Relaxed structures from a DFT study of these cases:
- (cyclopentadienyl)tris(dimethylamido)hafnium adsorbed on a full inhibitor layer of ethanethiol (bound by EtSH → C2H5S* + ½ H2; 6.1 per nm²) on bare Cu(111)
- the reaction [C2H5S]* + HfCp(NMe2)3 → NMe2* + [C2H5S]Hf(C5H5)(NMe2)2 (HfCp(NMe2)3 = (cyclopentadienyl)tris(dimethylamido)hafnium) at a full inhibitor layer of ethanethiol (bound by EtSH → C2H5S* + ½ H2; 6.1 per nm²) on bare Cu(111)
- (cyclopentadienyl)tris(dimethylamido)hafnium adsorbed on a full inhibitor layer of ethanethiol (bound by EtSH → C2H5S* + ½ H2; 6.1 per nm²), less one molecule per cell, on bare Cu(111)
- the reaction HfCp(NMe2)3 → C11H22HfN3* + H* (by C-H scission; HfCp(NMe2)3 = (cyclopentadienyl)tris(dimethylamido)hafnium) at a full inhibitor layer of ethanethiol (bound by EtSH → C2H5S* + ½ H2; 6.1 per nm²), less one molecule per cell, on bare Cu(111)
- the reaction [C2H5S]* + HfCp(NMe2)3 → NMe2* + [C2H5S]Hf(C5H5)(NMe2)2 (HfCp(NMe2)3 = (cyclopentadienyl)tris(dimethylamido)hafnium) at a full inhibitor layer of ethanethiol (bound by EtSH → C2H5S* + ½ H2; 6.1 per nm²), less one molecule per cell, on bare Cu(111)
- the reaction HfCp(NMe2)3 → Hf(C5H5)(NMe2)2* + NMe2* (HfCp(NMe2)3 = (cyclopentadienyl)tris(dimethylamido)hafnium) at a full inhibitor layer of ethanethiol (bound by EtSH → C2H5S* + ½ H2; 6.1 per nm²), less one molecule per cell, on bare Cu(111)

They can include metastable forms and reference structures, such as a clean host or a free molecule. Learned potentials proposed many of the starting structures, and made any amorphous part.

A slab (C29Cu108H68HfN3S9), relaxed in r2SCAN+rVV10 with the first 54 atoms held:
218
Lattice="13.0813 0 0 -6.5407 11.3288 0 0 0 32.5" pbc="T T F"
Cu 2.907 0 6
Cu 7.267 0 6
Cu 11.628 0 6
Cu 0.727 1.259 6
Cu 5.087 1.259 6
Cu 9.448 1.259 6
Cu -1.454 2.518 6
Cu 2.907 2.518 6
Cu 7.267 2.518 6
Cu 0.727 3.776 6
Cu 5.087 3.776 6
Cu 9.448 3.776 6
Cu -1.454 5.035 6
Cu 2.907 5.035 6
Cu 7.267 5.035 6
Cu -3.634 6.294 6
Cu 0.727 6.294 6
Cu 5.087 6.294 6
Cu -1.454 7.553 6
Cu 2.907 7.553 6
Cu 7.267 7.553 6
Cu -3.634 8.811 6
Cu 0.727 8.811 6
Cu 5.087 8.811 6
Cu -5.814 10.07 6
Cu -1.453 10.07 6
Cu 2.907 10.07 6
Cu 1.454 0 8.056
Cu 5.814 0 8.056
Cu 10.174 0 8.056
Cu -0.727 1.259 8.056
Cu 3.634 1.259 8.056
Cu 7.994 1.259 8.056
Cu 1.454 2.518 8.056
Cu 5.814 2.518 8.056
Cu 10.174 2.518 8.056
Cu -0.727 3.776 8.056
Cu 3.634 3.776 8.056
Cu 7.994 3.776 8.056
Cu -2.907 5.035 8.056
Cu 1.454 5.035 8.056
Cu 5.814 5.035 8.056
Cu -0.727 6.294 8.056
Cu 3.634 6.294 8.056
Cu 7.994 6.294 8.056
Cu -2.907 7.553 8.056
Cu 1.454 7.553 8.056
Cu 5.814 7.553 8.056
Cu -5.087 8.811 8.056
Cu -0.727 8.811 8.056
Cu 3.634 8.811 8.056
Cu -2.907 10.07 8.056
Cu 1.454 10.07 8.056
Cu 5.814 10.07 8.056
Cu 6.519 1.237 10.134
Cu 2.178 1.252 10.125
Cu 10.897 1.268 10.108
Cu -0.003 2.515 10.088
Cu 4.358 2.512 10.094
Cu 8.71 2.518 10.072
Cu 6.54 3.746 10.088
Cu -2.174 3.77 10.131
Cu 2.185 3.763 10.103
Cu -0.003 5.043 10.112
Cu 4.357 5.028 10.122
Cu 8.703 5.015 10.132
Cu -2.191 6.295 10.076
Cu 2.176 6.289 10.082
Cu 6.538 6.289 10.088
Cu 0.003 7.546 10.127
Cu 4.365 7.541 10.1
Cu 8.72 7.521 10.09
Cu -2.199 8.79 10.137
Cu 2.176 8.821 10.107
Cu 6.537 8.805 10.123
Cu -4.363 10.065 10.09
Cu -0.012 10.071 10.072
Cu 4.357 10.065 10.086
Cu -2.181 11.298 10.093
Cu 2.186 11.322 10.13
Cu 6.543 11.32 10.102
Cu 11.609 0.011 12.095
Cu 0.774 1.291 12.141
Cu 9.447 1.299 12.132
Cu 7.226 2.444 12.148
Cu 5.105 3.728 12.125
Cu 0.719 3.786 12.102
Cu 7.24 5.002 12.136
Cu -1.447 5.074 12.138
Cu 2.95 5.067 12.135
Cu 7.284 7.495 12.124
Cu 2.898 7.567 12.088
Cu -3.659 8.77 12.142
Cu 5.127 8.838 12.139
Cu 0.731 8.85 12.129
Cu -5.813 10.149 12.147
Cu -3.615 11.272 12.126
Cu 5.059 1.221 12.153
Cu -1.44 2.586 12.195
Cu 2.917 2.592 12.161
Cu 9.467 3.758 12.155
Cu 9.413 6.22 12.155
Cu 0.743 6.372 12.186
Cu 5.09 6.368 12.154
Cu -1.433 7.536 12.169
Cu -1.487 9.996 12.159
Cu 2.922 10.139 12.201
Cu 0.745 11.311 12.156
S 3.535 1.347 13.933
S -0.57 1.418 13.935
S 5.741 5.146 13.928
S 1.595 5.192 13.928
S 7.896 8.912 13.909
S 8.532 2.687 13.972
S -2.342 6.406 13.984
S 3.798 8.99 13.954
S -0.143 10.18 13.979
H 0.988 8.111 14.627
H 8.617 0.43 14.799
H -2.277 4.134 14.807
H -3.198 9.935 14.849
H 5.367 2.55 14.938
H 7.919 5.12 14.978
H 5.659 10.065 15.046
H 10.152 1.285 15.052
C 9.068 1.362 15.143
H -0.748 4.996 15.094
H 0.407 3.227 15.176
C -1.834 5.068 15.162
H 7.07 6.655 15.238
H 2.835 6.815 15.199
C 0.376 8.842 15.16
C 4.731 1.739 15.297
C 6.966 5.567 15.263
C -4.002 9.332 15.276
H 5.339 0.84 15.423
C 0.249 2.175 15.412
C 2.519 5.793 15.419
C 4.689 9.725 15.406
H 1.23 1.704 15.489
H 3.414 5.173 15.483
H -0.555 8.353 15.457
H -3.585 8.374 15.594
H 4.11 10.595 15.72
H 2.066 9.881 15.985
H -5.17 10.987 16.001
H 5.423 7.854 16.19
C 1.127 9.448 16.325
H 3.357 2.992 16.404
C -4.731 10.063 16.382
H 11.498 2.419 16.535
C 4.824 8.706 16.516
H 7.544 1.729 16.632
C 8.633 1.705 16.554
C 3.986 2.113 16.562
H 6.398 3.956 16.577
C 6.478 5.043 16.597
C -2.29 5.41 16.566
H 9.703 5.484 16.621
H 0.757 6.307 16.571
C -0.593 1.975 16.653
C 1.662 5.704 16.665
H 3.851 8.336 16.846
H 7.548 9.454 16.804
H 0.544 10.231 16.814
H 12.358 0.914 16.878
H 3.35 1.293 16.905
H 9.017 2.68 16.865
H 1.362 4.673 16.871
H 5.499 5.453 16.856
H -1.863 6.359 16.896
H 1.355 8.678 17.068
H -1.699 9.778 17.192
H -4.041 10.317 17.194
H 9.007 0.951 17.255
H -1.967 4.634 17.266
H 4.697 2.345 17.361
H 7.178 5.317 17.392
H 5.318 9.169 17.376
H -0.112 2.447 17.515
H 2.227 6.068 17.53
H -2.496 8.283 17.679
H 8.622 7.369 17.771
C -1.815 9.059 18.02
H -0.825 8.601 18.182
H 1.405 1.009 18.571
H 5.229 0.205 18.825
C 8.472 7.303 18.839
H 5.859 11.008 19.003
H 6.391 8.039 19.066
N -2.303 9.703 19.217
C 7.291 7.658 19.524
C 1.715 0.738 19.591
H 2.807 0.739 19.612
H -2.658 6.526 19.586
C -1.378 10.756 19.603
H -0.36 10.359 19.744
C -3.665 6.856 19.795
N -5.361 10.775 19.988
C 6.277 10.811 20.004
H 1.368 1.536 20.266
Hf -3.99 9.304 20.328
H 5.861 9.871 20.368
H -1.687 11.23 20.536
H 12.451 0.284 20.663
C 7.499 7.442 20.905
C 8.815 6.941 21.074
H 6.789 7.632 21.697
H -3.805 6.68 22.014
H -1.706 8.57 22.01
N -3.324 9.908 22.157
H -4.786 11.325 22.631
C -2.154 9.271 22.723
H -1.38 10.01 22.98
C -3.911 10.853 23.079
H 3.347 0.315 23.35
H -2.389 8.713 23.643
H -4.224 10.371 24.019

A slab (C29Cu108H68HfN3S9), relaxed in r2SCAN+rVV10 with the first 54 atoms held:
218
Lattice="13.0813 0 0 -6.5407 11.3288 0 0 0 32.5" pbc="T T F"
Cu 2.907 0 6
Cu 7.267 0 6
Cu 11.628 0 6
Cu 0.727 1.259 6
Cu 5.087 1.259 6
Cu 9.448 1.259 6
Cu -1.454 2.518 6
Cu 2.907 2.518 6
Cu 7.267 2.518 6
Cu 0.727 3.776 6
Cu 5.087 3.776 6
Cu 9.448 3.776 6
Cu -1.454 5.035 6
Cu 2.907 5.035 6
Cu 7.267 5.035 6
Cu -3.634 6.294 6
Cu 0.727 6.294 6
Cu 5.087 6.294 6
Cu -1.454 7.553 6
Cu 2.907 7.553 6
Cu 7.267 7.553 6
Cu -3.634 8.811 6
Cu 0.727 8.811 6
Cu 5.087 8.811 6
Cu -5.814 10.07 6
Cu -1.453 10.07 6
Cu 2.907 10.07 6
Cu 1.454 0 8.056
Cu 5.814 0 8.056
Cu 10.174 0 8.056
Cu -0.727 1.259 8.056
Cu 3.634 1.259 8.056
Cu 7.994 1.259 8.056
Cu 1.454 2.518 8.056
Cu 5.814 2.518 8.056
Cu 10.174 2.518 8.056
Cu -0.727 3.776 8.056
Cu 3.634 3.776 8.056
Cu 7.994 3.776 8.056
Cu -2.907 5.035 8.056
Cu 1.454 5.035 8.056
Cu 5.814 5.035 8.056
Cu -0.727 6.294 8.056
Cu 3.634 6.294 8.056
Cu 7.994 6.294 8.056
Cu -2.907 7.553 8.056
Cu 1.454 7.553 8.056
Cu 5.814 7.553 8.056
Cu -5.087 8.811 8.056
Cu -0.727 8.811 8.056
Cu 3.634 8.811 8.056
Cu -2.907 10.07 8.056
Cu 1.454 10.07 8.056
Cu 5.814 10.07 8.056
Cu 8.737 0.008 10.11
Cu 2.185 1.237 10.091
Cu 6.508 1.258 10.088
Cu 10.875 1.257 10.119
Cu -0.004 2.535 10.092
Cu 4.345 2.52 10.074
Cu 8.709 2.541 10.102
Cu 2.165 3.753 10.095
Cu 6.545 3.762 10.12
Cu 10.874 3.751 10.147
Cu -0.04 5.025 10.149
Cu 4.352 5.034 10.082
Cu 8.724 5.01 10.119
Cu -2.171 6.279 10.115
Cu 2.157 6.303 10.093
Cu 6.543 6.269 10.104
Cu 0.004 7.531 10.116
Cu 4.368 7.534 10.103
Cu 8.726 7.521 10.104
Cu -2.197 8.792 10.133
Cu 2.176 8.82 10.127
Cu 6.53 8.792 10.131
Cu -4.365 10.056 10.111
Cu -0.001 10.058 10.068
Cu 4.368 10.079 10.112
Cu -2.19 11.305 10.08
Cu 6.529 11.295 10.112
Cu 0.773 1.251 12.049
Cu 7.251 0.003 12.058
Cu 5.04 1.251 12.116
Cu 9.412 1.349 12.144
Cu -1.364 2.493 12.119
Cu 7.184 2.464 12.138
Cu 5.03 3.737 12.105
Cu 2.905 5.033 12.055
Cu 7.367 4.986 12.14
Cu -3.628 6.299 12.123
Cu 2.896 7.505 12.12
Cu 7.255 7.48 12.114
Cu 5.089 8.819 12.149
Cu -1.444 10.124 12.105
Cu 11.645 0.028 12.2
Cu 2.897 2.555 12.151
Cu 0.764 3.765 12.208
Cu -1.502 4.975 12.212
Cu 0.733 6.299 12.197
Cu 5.072 6.304 12.16
Cu -1.443 7.507 12.16
Cu -3.63 8.79 12.174
Cu 0.741 8.832 12.155
Cu -5.829 10.102 12.19
Cu 2.899 10.162 12.161
Cu -3.633 11.27 12.15
S 5.894 5.02 13.838
S 3.514 1.237 13.947
S -5.102 8.839 13.948
S -0.783 8.842 13.917
S 3.594 8.85 13.9
S 10.056 5.144 13.951
S 8.302 2.047 14.081
Cu 10.355 2.979 14.076
S 0.789 5.072 14.102
S 11.717 1.237 14.19
H 3.169 5.565 14.347
H 0.834 2.18 14.529
H 0.771 0.441 14.847
H 0.917 11.236 14.805
H 5.491 0.299 14.921
H 2.674 11.309 14.904
C 0.266 1.392 15.027
H 5.507 2.072 15.016
C 2.349 5.379 15.047
H -2.05 7.029 15.029
C 8.298 0.527 15.123
H -3.797 10.444 15.142
C 4.899 1.179 15.176
H 1.259 8.899 15.207
H 5.55 8.528 15.262
H 4.992 10.205 15.284
H 2.864 3.326 15.369
C -2.373 6.055 15.399
H 6.746 6.573 15.43
H 0.349 7.397 15.431
C 0.269 8.485 15.406
C 4.674 9.164 15.375
C -4.164 9.455 15.422
C 6.034 5.751 15.526
H -3.302 8.798 15.54
H 2.183 6.31 15.595
H -1.49 5.506 15.728
H 5.053 6.168 15.77
C 2.671 4.221 15.961
H 8.765 6.673 16.082
H 7.407 4.227 16.189
C 0.109 1.696 16.5
C 6.482 4.701 16.522
C -3.427 6.18 16.477
H 7.202 10.17 16.534
C 8.216 0.921 16.584
C 4.357 1.094 16.59
H -0.314 2.691 16.644
H 5.729 3.918 16.633
H 3.565 4.438 16.555
H -0.484 10.124 16.604
H 3.804 0.166 16.749
H 1.854 4.006 16.654
H 3.579 7.876 16.736
C 3.932 8.908 16.67
C -0.35 9.043 16.669
C -5.032 9.495 16.663
H 7.339 1.54 16.781
H 3.689 1.926 16.81
H 3.065 9.564 16.769
H 9.101 1.492 16.872
H 9.359 5.205 16.865
H 7.657 8.506 16.914
H -1.326 8.594 16.868
H -0.544 0.973 16.998
H 1.087 1.67 16.989
H 8.159 0.033 17.221
H 0.011 5.637 17.248
H 5.177 1.119 17.314
H -3.047 6.782 17.309
H 6.654 5.155 17.503
H 0.295 8.824 17.525
H 4.595 9.096 17.52
H -4.445 9.848 17.518
H 10.803 2.657 17.805
H -1.826 4.358 17.866
H 2.506 5.869 18.157
C 0.29 5.972 18.238
C 10.956 3.511 18.48
C 1.613 6.104 18.714
H 4.08 3.232 18.752
H 2.581 1.282 18.859
H 9.973 3.743 18.925
H -1.668 6.345 19.241
C -0.589 6.35 19.283
N -1.14 3.22 19.497
H 11.538 1.138 19.565
C 3.615 3.56 19.694
H 1.072 1.395 19.769
C 2.118 1.712 19.76
N 2.228 3.16 19.779
H 3.72 4.643 19.763
Hf 0.532 4.247 20.116
C 1.557 6.55 20.053
C 11.542 2.022 20.221
C 0.193 6.707 20.406
H 4.207 3.117 20.51
H 2.618 1.258 20.63
H 10.524 2.127 20.627
H 2.402 6.729 20.704
H -0.867 1.824 21.057
H -0.181 7.029 21.366
N 0.39 3.928 22.127
H -1.595 4.625 22.113
H 2.306 3.181 22.515
C -0.815 4.329 22.822
C 1.414 3.502 23.053
H -1.222 3.505 23.428
H -0.64 5.176 23.505
H 1.066 2.66 23.673
H 1.704 4.307 23.747

A slab (C29Cu108H68HfN3S9), relaxed in r2SCAN+rVV10 with the first 54 atoms held:
218
Lattice="13.0813 0 0 -6.5407 11.3288 0 0 0 32.5" pbc="T T F"
Cu 2.907 0 6
Cu 7.267 0 6
Cu 11.628 0 6
Cu 0.727 1.259 6
Cu 5.087 1.259 6
Cu 9.448 1.259 6
Cu -1.454 2.518 6
Cu 2.907 2.518 6
Cu 7.267 2.518 6
Cu 0.727 3.776 6
Cu 5.087 3.776 6
Cu 9.448 3.776 6
Cu -1.454 5.035 6
Cu 2.907 5.035 6
Cu 7.267 5.035 6
Cu -3.634 6.294 6
Cu 0.727 6.294 6
Cu 5.087 6.294 6
Cu -1.454 7.553 6
Cu 2.907 7.553 6
Cu 7.267 7.553 6
Cu -3.634 8.811 6
Cu 0.727 8.811 6
Cu 5.087 8.811 6
Cu -5.814 10.07 6
Cu -1.453 10.07 6
Cu 2.907 10.07 6
Cu 1.454 0 8.056
Cu 5.814 0 8.056
Cu 10.174 0 8.056
Cu -0.727 1.259 8.056
Cu 3.634 1.259 8.056
Cu 7.994 1.259 8.056
Cu 1.454 2.518 8.056
Cu 5.814 2.518 8.056
Cu 10.174 2.518 8.056
Cu -0.727 3.776 8.056
Cu 3.634 3.776 8.056
Cu 7.994 3.776 8.056
Cu -2.907 5.035 8.056
Cu 1.454 5.035 8.056
Cu 5.814 5.035 8.056
Cu -0.727 6.294 8.056
Cu 3.634 6.294 8.056
Cu 7.994 6.294 8.056
Cu -2.907 7.553 8.056
Cu 1.454 7.553 8.056
Cu 5.814 7.553 8.056
Cu -5.087 8.811 8.056
Cu -0.727 8.811 8.056
Cu 3.634 8.811 8.056
Cu -2.907 10.07 8.056
Cu 1.454 10.07 8.056
Cu 5.814 10.07 8.056
Cu -2.184 6.266 10.033
Cu 2.184 1.238 10.122
Cu 6.532 1.232 10.124
Cu 10.901 1.284 10.137
Cu -0.001 2.55 10.089
Cu 4.354 2.503 10.09
Cu 8.723 2.532 10.107
Cu 6.536 3.745 10.126
Cu -2.178 3.779 10.084
Cu 2.162 3.751 10.128
Cu 4.363 5.023 10.064
Cu 8.691 5.014 10.095
Cu 2.149 6.295 10.106
Cu 6.538 6.291 10.099
Cu 0.002 7.515 10.141
Cu 4.363 7.535 10.111
Cu 8.703 7.54 10.06
Cu -2.193 8.762 10.13
Cu 2.183 8.819 10.119
Cu 6.519 8.814 10.126
Cu -4.359 10.067 10.085
Cu 0.002 10.055 10.084
Cu 4.365 10.089 10.125
Cu -2.169 11.279 10.101
Cu 2.198 11.326 10.134
Cu 6.536 11.319 10.097
Cu -0.027 5.026 10.179
Cu 2.939 5.052 12.043
Cu 9.391 6.323 12.043
Cu 5.081 1.21 12.126
Cu 0.72 1.314 12.093
Cu -1.371 2.714 12.134
Cu 5.044 3.747 12.123
Cu 9.502 3.82 12.146
Cu -1.466 7.369 12.13
Cu 2.905 7.51 12.126
Cu 7.261 7.534 12.12
Cu -3.658 8.782 12.12
Cu 0.712 8.763 12.146
Cu -1.498 9.927 12.15
Cu -5.805 10.145 12.144
Cu -3.623 11.291 12.139
Cu 0.742 11.29 12.149
Cu 11.646 0.022 12.182
Cu 9.463 1.304 12.158
Cu 7.217 2.474 12.169
Cu 2.91 2.551 12.182
Cu 0.815 3.821 12.245
Cu 7.29 5.036 12.158
Cu 5.092 6.267 12.154
Cu 5.111 8.801 12.165
Cu 2.921 10.121 12.191
Cu 0.778 6.273 12.283
S -2.115 5.293 13.233
S 3.683 1.317 13.966
S 11.996 1.404 13.966
S 8.583 2.358 13.973
S 5.926 5.007 13.981
S -5.082 8.938 13.953
S 3.724 8.941 13.965
S -0.119 9.994 13.952
H 3.178 4.734 14.255
S 0.817 5.003 14.526
H 1.179 1.845 14.665
H 0.762 0.138 14.849
H 8.773 6.561 14.765
H 5.89 1.067 14.91
C 0.408 1.159 15.013
C -2.529 5.367 15.011
H 6.529 7.106 14.97
H -3.258 10.145 14.961
H 8.063 0.302 15.115
H 8.467 4.855 15.079
C 2.545 4.982 15.115
H 4.795 6.822 15.097
H -0.204 7.855 15.082
H -3 8.4 15.065
H 1.414 8.561 15.122
C 5.775 6.363 15.232
C -3.736 9.196 15.209
H 4.833 10.673 15.186
H 9.751 0.801 15.35
C 4.995 1.583 15.255
H 5.201 2.656 15.263
C 9.116 5.694 15.332
C 0.352 8.777 15.266
C 8.715 1.144 15.355
H -2.244 4.375 15.391
H 2.809 5.996 15.427
H -1.84 6.118 15.423
H 5.639 9.118 15.416
C 4.669 9.617 15.406
H 2.427 2.975 15.845
C 2.75 3.952 16.202
H 8.999 5.923 16.396
C 0.083 1.415 16.467
H 3.805 3.87 16.466
Cu -0.174 5.04 16.477
H -2.152 11.298 16.549
C 4.54 1.047 16.598
H 7.341 2.221 16.637
H -0.205 2.465 16.61
C 5.961 5.851 16.645
C -4.321 9.19 16.608
C 0.074 9.362 16.638
C 8.352 1.81 16.668
C 3.906 9.41 16.697
H 2.948 9.935 16.679
H -5.043 10.001 16.731
H 0.473 10.375 16.724
H 12.344 0.778 16.815
H 6.919 5.346 16.772
H 8.249 8.248 16.821
H -0.997 9.409 16.842
H 3.603 1.503 16.922
H 9.036 2.633 16.883
H 5.178 5.145 16.913
H 3.708 8.35 16.867
H 0.965 1.218 17.087
H 2.177 4.193 17.104
H 5.3 1.245 17.362
H 10.149 4.517 17.429
H 5.916 6.689 17.352
H -2.247 6.784 17.376
H 0.55 8.755 17.414
H -3.53 9.326 17.355
H 8.411 1.092 17.494
H 4.489 9.785 17.546
H 2.625 6.449 17.551
H 11.18 3.24 18.071
C -2.224 4.269 18.221
N -1.073 5.199 18.208
C -1.639 6.571 18.261
H -0.854 7.322 18.316
H 1.18 6.951 18.424
H 4.126 4.744 18.62
C 2.22 6.62 18.557
H -0.35 1.909 18.854
H 2.763 7.459 19.013
H -2.284 6.69 19.141
H 10.308 4.333 19.171
N 2.284 5.422 19.378
H 2.23 2.255 19.451
C 3.647 4.991 19.573
C 0.032 2.368 19.751
Hf 0.408 4.868 19.818
H 4.246 5.787 20.04
C 1.394 2.533 20.075
H 3.692 4.112 20.213
C -0.742 2.896 20.816
H 11.261 2.911 20.866
N -0.134 6.386 21.054
H 1.669 7.453 21.127
C 1.465 3.168 21.34
H -2.047 5.536 21.307
H 0.218 8.44 21.387
H -1.985 7.284 21.54
C 0.679 7.461 21.581
C -1.429 6.35 21.7
C 0.146 3.383 21.802
H 2.364 3.457 21.861
H -0.131 3.855 22.732
H 0.805 7.374 22.671
H -1.34 6.205 22.789

A slab (C18Cu108H45S9), relaxed in r2SCAN+rVV10 with the first 54 atoms held:
180
Lattice="13.0813 0 0 -6.5407 11.3288 0 0 0 25" pbc="T T F"
Cu 2.907 0 6
Cu 7.267 0 6
Cu 11.628 0 6
Cu 0.727 1.259 6
Cu 5.087 1.259 6
Cu 9.448 1.259 6
Cu -1.454 2.518 6
Cu 2.907 2.518 6
Cu 7.267 2.518 6
Cu 0.727 3.776 6
Cu 5.087 3.776 6
Cu 9.448 3.776 6
Cu -1.454 5.035 6
Cu 2.907 5.035 6
Cu 7.267 5.035 6
Cu -3.634 6.294 6
Cu 0.727 6.294 6
Cu 5.087 6.294 6
Cu -1.454 7.553 6
Cu 2.907 7.553 6
Cu 7.267 7.553 6
Cu -3.634 8.811 6
Cu 0.727 8.811 6
Cu 5.087 8.811 6
Cu -5.814 10.07 6
Cu -1.453 10.07 6
Cu 2.907 10.07 6
Cu 1.454 0 8.056
Cu 5.814 0 8.056
Cu 10.174 0 8.056
Cu -0.727 1.259 8.056
Cu 3.634 1.259 8.056
Cu 7.994 1.259 8.056
Cu 1.454 2.518 8.056
Cu 5.814 2.518 8.056
Cu 10.174 2.518 8.056
Cu -0.727 3.776 8.056
Cu 3.634 3.776 8.056
Cu 7.994 3.776 8.056
Cu -2.907 5.035 8.056
Cu 1.454 5.035 8.056
Cu 5.814 5.035 8.056
Cu -0.727 6.294 8.056
Cu 3.634 6.294 8.056
Cu 7.994 6.294 8.056
Cu -2.907 7.553 8.056
Cu 1.454 7.553 8.056
Cu 5.814 7.553 8.056
Cu -5.087 8.811 8.056
Cu -0.727 8.811 8.056
Cu 3.634 8.811 8.056
Cu -2.907 10.07 8.056
Cu 1.454 10.07 8.056
Cu 5.814 10.07 8.056
Cu 0.001 10.075 10.048
Cu 2.195 1.239 10.096
Cu 10.869 1.229 10.109
Cu 6.506 1.262 10.104
Cu 0.003 2.494 10.064
Cu 4.353 2.547 10.102
Cu 8.698 2.499 10.073
Cu 2.174 3.769 10.104
Cu 6.531 3.752 10.115
Cu 10.914 3.751 10.089
Cu -0.015 5.043 10.119
Cu 4.322 5.034 10.121
Cu 8.72 5.061 10.088
Cu 2.147 6.316 10.137
Cu 6.523 6.294 10.081
Cu 4.338 7.527 10.108
Cu -0.026 7.551 10.08
Cu -2.191 8.783 10.1
Cu 2.163 8.807 10.11
Cu 6.551 8.788 10.097
Cu 4.357 10.075 10.11
Cu -2.191 11.313 10.075
Cu 2.191 11.311 10.123
Cu 6.541 11.272 10.114
Cu -2.17 6.297 10.22
Cu -4.32 7.524 10.165
Cu -4.338 10.036 10.153
Cu 9.403 3.772 12.006
Cu 7.24 0.021 12.074
Cu 0.762 1.198 12.055
Cu 5.046 1.268 12.12
Cu 11.673 2.419 12.087
Cu 0.692 3.658 12.102
Cu 7.258 5.017 12.078
Cu 7.28 7.481 12.12
Cu 5.11 8.811 12.074
Cu 0.692 8.865 12.087
Cu -1.445 10.117 12.057
Cu 9.389 1.275 12.189
Cu 7.203 2.495 12.197
Cu 2.905 2.569 12.156
Cu 5.092 3.791 12.189
Cu -1.454 4.899 12.168
Cu 2.882 5.08 12.151
Cu 5.102 6.334 12.161
Cu 0.543 6.44 12.156
Cu 2.897 7.574 12.186
Cu -5.799 10.06 12.201
Cu 2.909 10.111 12.193
Cu -3.614 11.276 12.171
Cu 5.109 11.297 12.207
Cu 9.442 6.193 12.33
Cu -3.475 8.727 12.258
S -1.056 8.45 13.496
S 1.274 5.082 13.75
S -5.021 8.833 13.939
S 3.422 1.317 13.977
S 4.96 5.128 14.042
Cu 10.515 3.136 14.087
S 2.819 8.842 14.064
S 11.68 1.222 14.187
S 8.395 2.159 14.165
S -2.668 5.336 14.336
H 0.701 2.275 14.729
H 5.676 0.928 14.752
H 4.908 7.923 14.85
H 4.943 9.698 14.833
H 0.09 10.123 14.764
H 0.756 0.525 14.925
H 7.11 4.412 14.859
H 6.952 6.178 14.901
H 5.181 2.607 14.967
C -0.703 9.423 15.024
C 0.16 1.415 15.127
C 4.87 1.57 15.105
C 6.447 5.237 15.129
C 4.347 8.825 15.106
H 9.14 0.112 15.192
H -1.611 9.99 15.23
H -4.048 10.609 15.217
H 2.186 6.446 15.445
H 7.422 0.402 15.49
C 8.408 0.866 15.481
C 1.555 5.555 15.504
C -4.366 9.601 15.491
H 3.128 4.127 15.838
H -3.486 9.02 15.764
H 0.573 5.835 15.888
H 8.857 4.486 15.995
H 0.711 8.153 16.02
C 9.708 5.163 16.057
H 8.584 6.988 16.056
C -0.282 8.564 16.197
C 2.197 4.445 16.306
H 6.769 10.122 16.264
H 1.535 3.584 16.387
H -0.974 7.736 16.358
C 4.495 1.276 16.544
C -0.147 1.574 16.604
H -2.587 4.667 16.63
C 6.013 5.157 16.581
C 3.962 8.85 16.573
C -5.408 9.606 16.589
H 4.172 0.241 16.675
C 9.332 6.489 16.67
C 8.726 1.493 16.823
H 9.72 1.944 16.812
H -0.669 2.517 16.791
H 5.5 4.215 16.787
H 5.328 5.971 16.831
H -2.885 7.146 16.756
H 3.352 7.982 16.836
H 3.389 9.748 16.815
H 3.684 1.927 16.879
H 7.391 8.594 16.884
H 12.302 0.761 16.969
H 8.001 2.27 17.079
H -0.245 9.168 17.11
H 5.359 1.444 17.195
H 0.779 1.572 17.187
H 6.878 5.223 17.246
H 4.857 8.837 17.201
H 2.42 4.802 17.317
H -5.021 10.126 17.471
H 8.704 0.732 17.609
H 8.921 6.341 17.673
